Relaxed structures: P42/mnm ZnF2(101) on R-3 ZnPtF6(01-12)

1 cell of ZnF2(101) on 1 of ZnPtF6(01-12), with [010] along [2-1-10]; the film is strained by +4.3% and −4.4% in the plane and +0.1% along its normal. The learned potential PET-MAD placed the film on the substrate, for up to three pairs of terminations. DFT then relaxed up to 6 Å on each side of the interface, with the rest of the substrate held and the rest of the film rigid, and the same atoms of each slab alone.

The interface (58 F, 5 Pt and 19 Zn atoms), relaxed in r2SCAN+rVV10:
82
Lattice="4.8846 0 0 0 5.3852 0 0 0 50.4" pbc="T T F"
F 3.167 4.907 7.299
F 0.874 0.302 8.471
F 1.583 2.999 8.451
Pt 2.44 4.661 9.025
Zn 0.079 1.945 9.209
F 3.281 0.951 9.579
F 4.012 3.636 9.554
F 1.676 4.379 10.846
F 0.845 1.685 10.996
F 3.326 2.418 12.121
F 4.087 5.148 12.138
Pt 0.007 1.435 12.739
Zn 2.434 4.13 12.696
F 1.589 0.464 13.313
F 0.797 3.119 13.299
F 4.093 1.187 14.49
F 3.234 3.893 14.558
F 1.645 1.961 15.749
F 0.853 4.616 15.735
Zn 0 0.955 16.326
Pt 2.442 3.647 16.326
F 4.031 2.679 16.917
F 3.24 5.334 16.902
F 1.651 3.402 18.094
F 0.791 0.723 18.162
F 3.296 1.446 19.338
F 4.087 4.176 19.353
Pt 4.882 0.471 19.931
Zn 2.433 3.167 19.893
F 0.802 2.146 20.504
F 1.575 4.884 20.508
F 4.14 0.21 21.71
F 3.211 2.992 21.71
F 1.635 0.988 22.924
F 0.815 3.685 23.022
Pt 2.427 2.678 23.455
Zn 0.011 5.37 23.658
F 4.036 1.724 23.916
F 3.173 4.355 24.147
F 1.727 2.376 25.207
F 0.125 0.002 25.735
F 4.232 2.691 26.29
Zn 0.859 1.593 26.815
Zn 3.446 4.303 26.776
F 2.512 0.558 27.394
F 1.847 3.315 27.589
F 4.325 4.471 28.597
F 0.102 1.671 28.675
Zn 3.38 0.685 29.349
Zn 0.955 3.376 29.367
F 2.489 2.301 30.136
F 1.894 5.001 30.138
F 4.358 0.791 31.164
F 0.004 3.484 31.164
Zn 3.401 2.371 31.961
Zn 0.96 5.063 31.961
F 1.918 1.254 32.76
F 2.445 3.949 32.76
F 4.358 2.456 33.772
F 0.004 5.149 33.772
Zn 0.96 1.343 34.568
Zn 3.401 4.035 34.568
F 2.445 0.229 35.367
F 1.918 2.918 35.367
F 0.004 1.428 36.379
F 4.358 4.12 36.379
Zn 3.401 0.314 37.175
Zn 0.96 3.007 37.176
F 2.445 1.893 37.974
F 1.918 4.583 37.975
F 4.325 0.384 39.008
F 0.037 3.076 39.006
Zn 3.43 2 39.79
Zn 0.931 4.69 39.789
F 1.862 0.949 40.463
F 2.498 3.643 40.468
F 4.318 2.13 41.676
F 0.047 4.82 41.674
Zn 1.093 1.072 42.316
Zn 3.272 3.766 42.319
F 1.875 2.629 43.083
F 2.49 5.323 43.083

The slab of R-3 ZnPtF6(01-12) alone (30 F, 5 Pt and 5 Zn atoms), relaxed in r2SCAN+rVV10:
40
Lattice="4.8846 0 0 0 5.3852 0 0 0 32" pbc="T T F"
F 3.167 4.907 6.972
F 0.874 0.302 8.144
F 1.583 2.999 8.124
Pt 2.44 4.661 8.698
Zn 0.079 1.945 8.883
F 4.012 3.636 9.227
F 3.281 0.951 9.252
F 1.676 4.379 10.519
F 0.845 1.685 10.669
F 3.326 2.418 11.794
F 4.087 5.148 11.812
Pt 0.007 1.435 12.412
Zn 2.434 4.13 12.369
F 1.589 0.464 12.987
F 0.797 3.119 12.972
F 4.093 1.187 14.164
F 3.234 3.893 14.231
F 1.645 1.961 15.423
F 0.853 4.616 15.408
Zn 0 0.955 15.999
Pt 2.442 3.647 15.999
F 4.031 2.679 16.59
F 3.24 5.334 16.576
F 0.791 0.723 17.835
F 1.651 3.402 17.767
F 3.296 1.446 19.012
F 4.087 4.176 19.026
Pt 4.875 0.474 19.584
Zn 2.45 3.163 19.635
F 0.794 2.144 20.172
F 1.556 4.88 20.195
F 4.044 0.223 21.322
F 3.204 2.926 21.468
F 1.604 0.973 22.751
F 0.876 3.678 22.775
Zn 4.81 5.364 23.114
Pt 2.45 2.648 23.294
F 4.016 1.621 23.842
F 3.314 4.305 23.869
F 1.725 2.398 25.021

The strained slab of P42/mnm ZnF2(101) alone (28 F and 14 Zn atoms), relaxed in r2SCAN+rVV10:
42
Lattice="4.8846 0 0 0 5.3852 0 0 0 30.24" pbc="T T F"
F 0.041 0.029 6.605
F 4.307 2.721 6.606
Zn 0.821 1.588 7.369
Zn 3.528 4.279 7.371
F 2.481 0.532 8.013
F 1.866 3.225 8.013
F 0.048 1.71 9.223
F 4.297 4.404 9.223
Zn 3.366 0.662 9.9
Zn 0.979 3.354 9.9
F 2.471 2.278 10.681
F 1.876 4.969 10.682
F 4.348 0.767 11.716
F 4.879 3.46 11.716
Zn 3.392 2.346 12.513
Zn 0.951 5.039 12.513
F 1.908 1.23 13.312
F 2.436 3.925 13.312
F 4.348 2.432 14.323
F 4.879 5.125 14.323
Zn 0.951 1.318 15.12
Zn 3.392 4.011 15.12
F 2.436 0.204 15.919
F 1.908 2.894 15.919
F 4.879 1.404 16.931
F 4.348 4.096 16.931
Zn 3.392 0.29 17.727
Zn 0.951 2.983 17.727
F 2.436 1.869 18.526
F 1.908 4.558 18.527
F 4.316 0.36 19.559
F 0.028 3.052 19.558
Zn 3.421 1.976 20.342
Zn 0.922 4.666 20.341
F 1.853 0.925 21.014
F 2.489 3.619 21.02
F 4.308 2.105 22.228
F 0.038 4.795 22.226
Zn 1.084 1.048 22.868
Zn 3.263 3.742 22.871
F 1.866 2.605 23.634
F 2.48 5.299 23.635
